Relaxed structures: MgHgO2

In MgHgO2, a fraction x of the Mg atoms was replaced by Ca. Every composition used one cell of 12 atoms with 3 of these sites, and the atoms and the lattice relaxed.

MgHgO2 (R-3m), relaxed in PBEsol (our DFT code):
{"group": "R-3m", "cell": {"a": 3.2, "c": 17.978}, "sites": [["Hg", "3b", 0, 0, 0.5], ["Mg", "3a", 0, 0, 0], ["O", "6c", 0, 0, 0.3904]]}

MgHgO2 (R-3m), relaxed in HSE06 (our DFT code):
{"group": "R-3m", "cell": {"a": 3.217, "c": 17.977}, "sites": [["Hg", "3b", 0, 0, 0.5], ["Mg", "3a", 0, 0, 0], ["O", "6c", 0, 0, 0.3908]]}

MgHgO2 (R-3m), relaxed in revPBE0 (our DFT code):
{"group": "R-3m", "cell": {"a": 3.248, "c": 18.048}, "sites": [["Hg", "3b", 0, 0, 0.5], ["Mg", "3a", 0, 0, 0], ["O", "6c", 0, 0, 0.3909]]}

MgHgO2 (started in R-3m), relaxed in LDA (CP2K):
{"group": "C2/m", "cell": {"a": 5.498, "b": 3.174, "c": 6.243, "beta": 107.03}, "sites": [["Hg", "2d", 0, 0.5, 0.5], ["Mg", "2a", 0, 0, 0], ["O", "4i", 0.11, 0.5, 0.8297]]}

CaMg2Hg3O6 (C2/m), relaxed in r2SCAN (our DFT code):
{"group": "C2/m", "cell": {"a": 5.752, "b": 9.972, "c": 6.353, "beta": 107.08}, "sites": [["Ca", "2a", 0, 0, 0], ["Hg", "2d", 0, 0.5, 0.5], ["Hg", "4h", 0, 0.1761, 0.5], ["Mg", "4g", 0, 0.3335, 0], ["O", "4i", 0.0809, 0.5, 0.8241], ["O", "8j", 0.1241, 0.1804, 0.8244]]}

CaMg2Hg3O6 (C2/m), relaxed in HSE06 (our DFT code):
{"group": "C2/m", "cell": {"a": 5.788, "b": 10.036, "c": 6.341, "beta": 107.29}, "sites": [["Ca", "2a", 0, 0, 0], ["Hg", "2d", 0, 0.5, 0.5], ["Hg", "4h", 0, 0.1762, 0.5], ["Mg", "4g", 0, 0.3335, 0], ["O", "4i", 0.0813, 0.5, 0.8231], ["O", "8j", 0.123, 0.18, 0.8234]]}

CaMg2Hg3O6 (C2/m), relaxed in revPBE0 (our DFT code):
{"group": "C2/m", "cell": {"a": 5.845, "b": 10.135, "c": 6.371, "beta": 107.41}, "sites": [["Ca", "2a", 0, 0, 0], ["Hg", "2d", 0, 0.5, 0.5], ["Hg", "4h", 0, 0.1762, 0.5], ["Mg", "4g", 0, 0.3335, 0], ["O", "4i", 0.0818, 0.5, 0.8228], ["O", "8j", 0.1224, 0.1798, 0.8232]]}

CaMg2Hg3O6 (C2/m), relaxed in LDA (CP2K):
{"group": "C2/m", "cell": {"a": 5.687, "b": 9.863, "c": 6.312, "beta": 107.3}, "sites": [["Ca", "2a", 0, 0, 0], ["Hg", "2d", 0, 0.5, 0.5], ["Hg", "4h", 0, 0.1768, 0.5], ["Mg", "4g", 0, 0.3336, 0], ["O", "4i", 0.0819, 0.5, 0.8252], ["O", "8j", 0.1223, 0.1797, 0.8256]]}

Ca2MgHg3O6 (C2/m), relaxed in r2SCAN (our DFT code):
{"group": "C2/m", "cell": {"a": 5.974, "b": 10.367, "c": 6.445, "beta": 107.75}, "sites": [["Ca", "4g", 0, 0.3331, 0], ["Hg", "2d", 0, 0.5, 0.5], ["Hg", "4h", 0, 0.1557, 0.5], ["Mg", "2a", 0, 0, 0], ["O", "4i", 0.1331, 0.5, 0.8198], ["O", "8j", 0.0944, 0.1538, 0.8206]]}

Ca2MgHg3O6 (C2/m), relaxed in HSE06 (our DFT code):
{"group": "C2/m", "cell": {"a": 6.016, "b": 10.437, "c": 6.433, "beta": 107.85}, "sites": [["Ca", "4g", 0, 0.3331, 0], ["Hg", "2d", 0, 0.5, 0.5], ["Hg", "4h", 0, 0.1558, 0.5], ["Mg", "2a", 0, 0, 0], ["O", "4i", 0.1319, 0.5, 0.8187], ["O", "8j", 0.0948, 0.1541, 0.8196]]}

Ca2MgHg3O6 (C2/m), relaxed in revPBE0 (our DFT code):
{"group": "C2/m", "cell": {"a": 6.077, "b": 10.539, "c": 6.465, "beta": 108.0}, "sites": [["Ca", "4g", 0, 0.3331, 0], ["Hg", "2d", 0, 0.5, 0.5], ["Hg", "4h", 0, 0.156, 0.5], ["Mg", "2a", 0, 0, 0], ["O", "4i", 0.1311, 0.5, 0.8186], ["O", "8j", 0.0948, 0.1543, 0.8195]]}

CaHgO2 (C2/m), relaxed in PBEsol (our DFT code):
{"group": "C2/m", "cell": {"a": 6.168, "b": 3.561, "c": 6.517, "beta": 108.28}, "sites": [["Ca", "2a", 0, 0, 0], ["Hg", "2d", 0, 0.5, 0.5], ["O", "4i", 0.106, 0.5, 0.8167]]}

CaHgO2 (C2/m), relaxed in HSE06 (our DFT code):
{"group": "C2/m", "cell": {"a": 6.24, "b": 3.603, "c": 6.555, "beta": 108.51}, "sites": [["Ca", "2a", 0, 0, 0], ["Hg", "2d", 0, 0.5, 0.5], ["O", "4i", 0.1048, 0.5, 0.8146]]}

CaHgO2 (C2/m), relaxed in revPBE0 (our DFT code):
{"group": "C2/m", "cell": {"a": 6.305, "b": 3.64, "c": 6.586, "beta": 108.62}, "sites": [["Ca", "2a", 0, 0, 0], ["Hg", "2d", 0, 0.5, 0.5], ["O", "4i", 0.1048, 0.5, 0.8145]]}

CaHgO2 (C2/m), relaxed in LDA (CP2K):
{"group": "C2/m", "cell": {"a": 6.087, "b": 3.514, "c": 6.491, "beta": 108.08}, "sites": [["Ca", "2a", 0, 0, 0], ["Hg", "2d", 0, 0.5, 0.5], ["O", "4i", 0.1062, 0.5, 0.8172]]}
